Relaxed crystal structures

Mn4SnAs3 (Pmmn), relaxed in r2SCAN:
{"group": "Pmmn", "origin": 2, "cell": {"a": 3.787, "b": 5.736, "c": 13.354}, "sites": [["Mn", "4e", 0.25, 0.001, 0.1444], ["Mn", "4e", 0.25, 0.501, 0.6208], ["Sn", "2a", 0.25, 0.25, 0.9648], ["As", "2a", 0.25, 0.25, 0.4594], ["As", "2b", 0.25, 0.75, 0.3006], ["As", "2b", 0.25, 0.75, 0.7847]]}
